Relaxed structures: Fm-3m Au(100) on F-43m GaN(110)

10 cells of Au(100) on 6 of GaN(110), with [021] along [001]; the film is strained by +3.8% and −2.2% in the plane and −1.4% along its normal. The learned potential PET-MAD placed the film on the substrate, for up to three pairs of terminations. DFT then relaxed up to 6 Å on each side of the interface, with the rest of the substrate held and the rest of the film rigid, and the same atoms of each slab alone.

The interface (Au60Ga72N72), relaxed in r2SCAN+rVV10:
204
Lattice="0 8.993 0 -9.5386 0 0 0 0 43.2" pbc="T T F"
N -9.536 3.362 6.706
N -6.356 3.362 6.706
N -3.177 3.362 6.706
N -9.536 7.858 6.706
N -6.356 7.858 6.706
N -3.177 7.858 6.706
Ga -7.947 2.466 6.934
Ga -4.767 2.466 6.934
Ga -1.588 2.466 6.934
Ga -7.947 6.962 6.934
Ga -4.767 6.962 6.934
Ga -1.588 6.962 6.934
Ga -9.537 0.015 8.264
Ga -6.357 0.015 8.264
Ga -3.177 0.015 8.264
N -7.947 1.116 8.304
N -4.768 1.116 8.304
N -1.588 1.116 8.304
Ga -9.537 4.512 8.264
Ga -6.357 4.512 8.264
Ga -3.177 4.512 8.264
N -7.947 5.612 8.304
N -4.768 5.612 8.304
N -1.588 5.612 8.304
Ga -7.948 2.258 9.916
Ga -4.768 2.258 9.916
Ga -1.589 2.258 9.916
N -6.358 3.382 9.889
N -3.179 3.382 9.889
N 0.001 3.382 9.889
Ga -7.948 6.754 9.916
Ga -4.768 6.754 9.916
Ga -1.589 6.754 9.916
N -6.358 7.878 9.889
N -3.179 7.878 9.889
N 0.001 7.878 9.889
Ga -6.359 0 11.482
Ga -3.179 0 11.482
Ga 0 0 11.482
N -7.949 1.124 11.482
N -4.769 1.124 11.482
N -1.59 1.124 11.482
Ga -6.359 4.497 11.482
Ga -3.179 4.497 11.482
Ga 0 4.497 11.482
N -7.949 5.621 11.482
N -4.769 5.621 11.482
N -1.59 5.621 11.482
Ga -7.949 2.248 13.071
Ga -4.769 2.248 13.071
Ga -1.59 2.248 13.071
N -6.359 3.372 13.071
N -3.179 3.372 13.071
N 0 3.372 13.071
Ga -7.949 6.745 13.071
Ga -4.769 6.745 13.071
Ga -1.59 6.745 13.071
N -6.359 7.869 13.071
N -3.179 7.869 13.071
N 0 7.869 13.071
Ga -6.359 0 14.661
Ga -3.179 0 14.661
Ga 0 0 14.661
N -7.949 1.124 14.661
N -4.769 1.124 14.661
N -1.59 1.124 14.661
Ga -6.359 4.497 14.661
Ga -3.179 4.497 14.661
Ga 0 4.497 14.661
N -7.949 5.621 14.661
N -4.769 5.621 14.661
N -1.59 5.621 14.661
Ga -7.949 2.248 16.251
Ga -4.769 2.248 16.251
Ga -1.59 2.248 16.251
N -6.359 3.372 16.251
N -3.179 3.372 16.251
N 0 3.372 16.251
Ga -7.949 6.745 16.251
Ga -4.769 6.745 16.251
Ga -1.59 6.745 16.251
N -6.359 7.869 16.251
N -3.179 7.869 16.251
N 0 7.869 16.251
Ga -6.359 0 17.841
Ga -3.179 0 17.841
Ga 0 0 17.841
N -7.949 1.124 17.841
N -4.769 1.124 17.841
N -1.59 1.124 17.841
Ga -6.359 4.497 17.841
Ga -3.179 4.497 17.841
Ga 0 4.497 17.841
N -7.949 5.621 17.841
N -4.769 5.621 17.841
N -1.59 5.621 17.841
Ga -4.771 2.246 19.432
Ga -7.951 2.252 19.421
Ga -1.588 2.251 19.418
N -6.359 3.374 19.431
N -3.18 3.373 19.43
N 0 3.376 19.425
Ga -7.947 6.746 19.431
Ga -1.587 6.744 19.433
Ga -4.77 6.752 19.413
N -6.36 7.869 19.427
N -3.178 7.865 19.424
N 0 7.866 19.435
Ga -6.372 0.002 21.011
N -7.958 1.113 20.994
N -4.773 1.108 21.013
N -1.597 1.114 20.991
Ga -9.529 4.514 21.005
Ga -6.351 4.509 21.015
Ga -3.177 4.519 20.997
N -7.94 5.633 21.025
N -4.766 5.638 20.998
N -1.58 5.633 21.032
Ga -3.18 8.988 21.006
Ga -0.006 8.987 21.024
Ga -4.763 2.233 22.617
Ga -7.933 2.254 22.568
Ga -1.592 2.272 22.551
N -9.532 3.34 22.552
N -6.344 3.346 22.578
N -3.202 3.364 22.585
Ga -7.961 6.739 22.649
Ga -4.793 6.793 22.57
N -6.387 7.883 22.625
N -3.158 7.85 22.607
Ga -1.572 6.743 22.666
N -9.53 7.877 22.656
Ga -3.279 4.609 24.035
Ga -3.083 0.057 24.129
N -4.685 1.078 24.144
N -1.524 1.178 24.11
N -8.026 5.485 24.119
N -4.881 5.62 24.084
Ga -9.472 0.126 24.161
Ga -6.292 0.082 24.172
N -7.876 1.185 24.164
Ga -6.419 4.442 24.174
Ga -0.073 4.424 24.152
N -1.625 5.507 24.153
Au -1.105 2.497 25.828
Au -5.329 6.957 25.811
Au -7.732 2.777 25.95
Au -8.03 6.146 26.173
Au -3.987 1.423 26.307
Au -2.799 7.736 26.287
Au -5.15 3.886 26.395
Au -2.294 4.996 26.398
Au -0.183 8.306 26.518
Au -7.002 8.957 26.656
Au -0.111 3.937 27.924
Au -8.854 1.262 28.349
Au -3.019 3.074 28.31
Au -6.986 4.693 28.341
Au -4.879 8.357 28.291
Au -2.097 0.448 28.351
Au -6.007 2.02 28.374
Au -4.137 5.686 28.361
Au -1.241 6.555 28.48
Au -7.974 7.339 28.611
Au -6.898 0.241 30.418
Au -4.062 1.199 30.356
Au -1.186 2.13 30.387
Au -7.893 2.927 30.393
Au -5.028 3.845 30.398
Au -2.19 4.755 30.415
Au -8.924 5.531 30.414
Au -5.959 6.528 30.397
Au -3.138 7.493 30.403
Au -0.292 8.406 30.439
Au -2.175 0.255 32.435
Au -8.851 1.155 32.435
Au -5.99 2.054 32.435
Au -3.128 2.953 32.435
Au -0.267 3.852 32.435
Au -6.944 4.752 32.435
Au -4.082 5.651 32.435
Au -1.221 6.55 32.435
Au -7.898 7.45 32.435
Au -5.036 8.349 32.435
Au -6.947 0.251 34.477
Au -4.085 1.151 34.477
Au -1.224 2.05 34.477
Au -7.901 2.949 34.477
Au -5.039 3.849 34.477
Au -2.177 4.748 34.477
Au -8.854 5.647 34.477
Au -5.993 6.546 34.477
Au -3.131 7.446 34.477
Au -0.27 8.345 34.477
Au -2.178 0.253 36.485
Au -8.855 1.152 36.485
Au -5.994 2.051 36.485
Au -3.132 2.95 36.485
Au -0.27 3.85 36.485
Au -6.947 4.749 36.485
Au -4.086 5.648 36.485
Au -1.224 6.548 36.485
Au -7.901 7.447 36.485
Au -5.04 8.346 36.485

The strained slab of Fm-3m Au(100) alone (Au60), relaxed in r2SCAN+rVV10:
60
Lattice="0 8.993 0 -9.5386 0 0 0 0 24" pbc="T T F"
Au -6.918 0.278 6.977
Au -4.059 1.175 6.978
Au -1.195 2.076 6.978
Au -7.87 2.976 6.977
Au -5.011 3.874 6.977
Au -2.152 4.773 6.979
Au -8.823 5.675 6.978
Au -5.965 6.572 6.977
Au -3.105 7.47 6.979
Au -0.24 8.372 6.978
Au -2.151 0.277 8.963
Au -8.826 1.178 8.964
Au -5.965 2.075 8.965
Au -3.105 2.974 8.964
Au -0.242 3.875 8.962
Au -6.919 4.774 8.965
Au -4.06 5.672 8.966
Au -1.195 6.572 8.962
Au -7.872 7.473 8.965
Au -5.013 8.37 8.965
Au -6.922 0.277 10.994
Au -4.059 1.175 10.994
Au -1.198 2.076 10.993
Au -7.877 2.975 10.994
Au -5.014 3.873 10.995
Au -2.151 4.773 10.993
Au -8.83 5.673 10.993
Au -5.967 6.572 10.995
Au -3.104 7.471 10.993
Au -0.245 8.371 10.993
Au -2.153 0.276 13.015
Au -8.83 1.175 13.015
Au -5.969 2.075 13.015
Au -3.107 2.974 13.015
Au -0.246 3.873 13.015
Au -6.923 4.772 13.015
Au -4.061 5.672 13.015
Au -1.199 6.571 13.015
Au -7.876 7.47 13.015
Au -5.015 8.37 13.015
Au -6.926 0.272 15.057
Au -4.064 1.171 15.057
Au -1.202 2.071 15.057
Au -7.879 2.97 15.057
Au -5.018 3.869 15.057
Au -2.156 4.769 15.057
Au -8.833 5.668 15.057
Au -5.972 6.567 15.057
Au -3.11 7.467 15.057
Au -0.248 8.366 15.057
Au -2.157 0.273 17.065
Au -8.834 1.173 17.065
Au -5.972 2.072 17.065
Au -3.111 2.971 17.065
Au -0.249 3.871 17.065
Au -6.926 4.77 17.065
Au -4.065 5.669 17.065
Au -1.203 6.569 17.065
Au -7.88 7.468 17.065
Au -5.019 8.367 17.065
